Relaxed crystal structures

RbTaO3 (Pm-3m), relaxed in r2SCAN+rVV10:
{"group": "Pm-3m", "cell": {"a": 4.023}, "sites": [["Rb", "1a", 0, 0, 0], ["Ta", "1b", 0.5, 0.5, 0.5], ["O", "3c", 0, 0.5, 0.5]]}

RbLaHf2O6 (Pmc21), relaxed in r2SCAN+rVV10:
{"group": "Pmc2_1", "cell": {"a": 8.254, "b": 5.788, "c": 5.791}, "sites": [["La", "2a", 0, 0.2616, 0.525], ["Rb", "2b", 0.5, 0.259, 0.4969], ["Hf", "4c", 0.2527, 0.2494, 0.0036], ["O", "2a", 0, 0.3122, 0.9859], ["O", "2b", 0.5, 0.2222, 0.0006], ["O", "4c", 0.1964, 0.0157, 0.2662], ["O", "4c", 0.2424, 0.5204, 0.2294]]}

RbLuHf2O6 (Pmc21), relaxed in r2SCAN+rVV10:
{"group": "Pmc2_1", "cell": {"a": 8.194, "b": 5.562, "c": 5.729}, "sites": [["Lu", "2a", 0, 0.2517, 0.565], ["Rb", "2b", 0.5, 0.2522, 0.4766], ["Hf", "4c", 0.2474, 0.256, 0.0012], ["O", "2a", 0, 0.3555, 0.9531], ["O", "2b", 0.5, 0.2279, -0.0054], ["O", "4c", 0.1753, 0.0459, 0.2887], ["O", "4c", 0.2448, 0.5667, 0.1818]]}

RbLuHf2O6 (P21/m), relaxed in r2SCAN+rVV10:
{"group": "P2_1/m", "cell": {"a": 5.807, "b": 7.945, "c": 5.686, "beta": 89.71}, "sites": [["Lu", "2e", 0.0545, 0.25, -0.0206], ["Rb", "2e", 0.5298, 0.25, 0.5033], ["Hf", "2c", 0, 0, 0.5], ["Hf", "2b", 0.5, 0, 0], ["O", "2e", 0.4349, 0.25, 0.0634], ["O", "2e", 1.0095, 0.25, 0.3747], ["O", "4f", 0.2596, 0.044, 0.7376], ["O", "4f", 0.8027, 0.0595, 0.8038]]}

RbLuHf2O6 (Ima2), relaxed in r2SCAN+rVV10:
{"group": "Ima2", "cell": {"a": 16.404, "b": 5.56, "c": 5.734}, "sites": [["Lu", "4b", 0.25, -0.0001, 0.565], ["Rb", "4a", 0, 0, 0.478], ["Hf", "8c", 0.1265, 0.0087, 0.001], ["O", "4b", 0.25, 0.1047, 0.9536], ["O", "4a", 0, 0, 0.9955], ["O", "8c", 0.1614, 0.7966, 0.2887], ["O", "8c", 0.1287, 0.3201, 0.1794]]}

RbLu2TaO6 (P21), relaxed in r2SCAN+rVV10:
{"group": "P2_1", "cell": {"a": 5.549, "b": 5.738, "c": 8.288, "beta": 90.81}, "sites": [["Lu", "2a", 0.2503, 0.57, -0.0012], ["Rb", "2a", 0.2533, 0.4788, 0.4978], ["Ta", "2a", 0.2623, 0.0012, 0.2399], ["Lu", "2a", 0.2478, 0.0085, 0.7487], ["O", "2a", 0.3604, 0.9542, -0.0007], ["O", "2a", 0.2256, 0.9999, 0.4707], ["O", "2a", 0.062, 0.2793, 0.1738], ["O", "2a", 0.0354, 0.3087, 0.8315], ["O", "2a", 0.561, 0.1712, 0.2437], ["O", "2a", 0.5818, 0.1917, 0.7549]]}

RbLuHf2O6 (P-3m1), relaxed in r2SCAN+rVV10:
{"group": "P-3m1", "cell": {"a": 3.495, "c": 12.417}, "sites": [["Lu", "1a", 0, 0, 0], ["Rb", "1b", 0, 0, 0.5], ["Hf", "2d", "1/3", "2/3", 0.2417], ["O", "2d", "1/3", "2/3", 0.0771], ["O", "2c", 0, 0, 0.2022], ["O", "2d", "2/3", "1/3", 0.3349]]}

RbLu2TaO6 (P21), relaxed in PBEsol:
{"group": "P2_1", "cell": {"a": 5.543, "b": 5.738, "c": 8.288, "beta": 90.8}, "sites": [["Lu", "2a", 0.2507, 0.57, -0.0013], ["Rb", "2a", 0.2537, 0.4786, 0.498], ["Ta", "2a", 0.2616, 0, 0.2399], ["Lu", "2a", 0.2483, 0.0073, 0.7498], ["O", "2a", 0.3614, 0.9525, -0.0008], ["O", "2a", 0.2254, 0.9998, 0.4708], ["O", "2a", 0.0614, 0.2779, 0.1734], ["O", "2a", 0.0357, 0.3074, 0.8323], ["O", "2a", 0.5618, 0.1695, 0.2434], ["O", "2a", 0.5828, 0.1895, 0.7548]]}

RbLu2TaO6 (Cm), relaxed in r2SCAN+rVV10:
{"group": "Cm", "cell": {"a": 7.993, "b": 16.609, "c": 5.547, "beta": 134.09}, "sites": [["Lu", "2a", 0.565, 0, 0.315], ["Lu", "2a", 0.0697, 0, 0.3184], ["Ta", "4b", -0.0008, 0.121, 0.745], ["Lu", "4b", 0.5062, 0.1241, 0.7671], ["Rb", "4b", 0.4787, 0.2484, 0.2438], ["O", "2a", 0.9537, 0, 0.5985], ["O", "2a", 0.4502, 0, 0.8163], ["O", "4b", 0.9986, 0.236, 0.7752], ["O", "4b", 0.2774, 0.0867, 0.2225], ["O", "4b", 0.8088, 0.0862, 0.8538], ["O", "4b", 0.1666, 0.1217, 0.6136], ["O", "4b", 0.6884, 0.1212, 0.2831]]}

RbLu2TaO6 (P21/m), relaxed in r2SCAN+rVV10:
{"group": "P2_1/m", "cell": {"a": 6.385, "b": 3.358, "c": 12.431, "beta": 86.83}, "sites": [["Lu", "2e", 0.2541, 0.25, -0.0098], ["Rb", "2e", 0.2447, 0.25, 0.4889], ["Ta", "2e", 0.5759, 0.25, 0.2496], ["Lu", "2e", 0.0501, 0.75, 0.2437], ["O", "2e", 0.5389, 0.25, 0.089], ["O", "2e", 0.0994, 0.75, 0.0729], ["O", "2e", 0.2692, 0.25, 0.2541], ["O", "2e", 0.7372, 0.75, 0.1862], ["O", "2e", 0.8643, 0.25, 0.3298], ["O", "2e", 0.5056, 0.75, 0.3469]]}
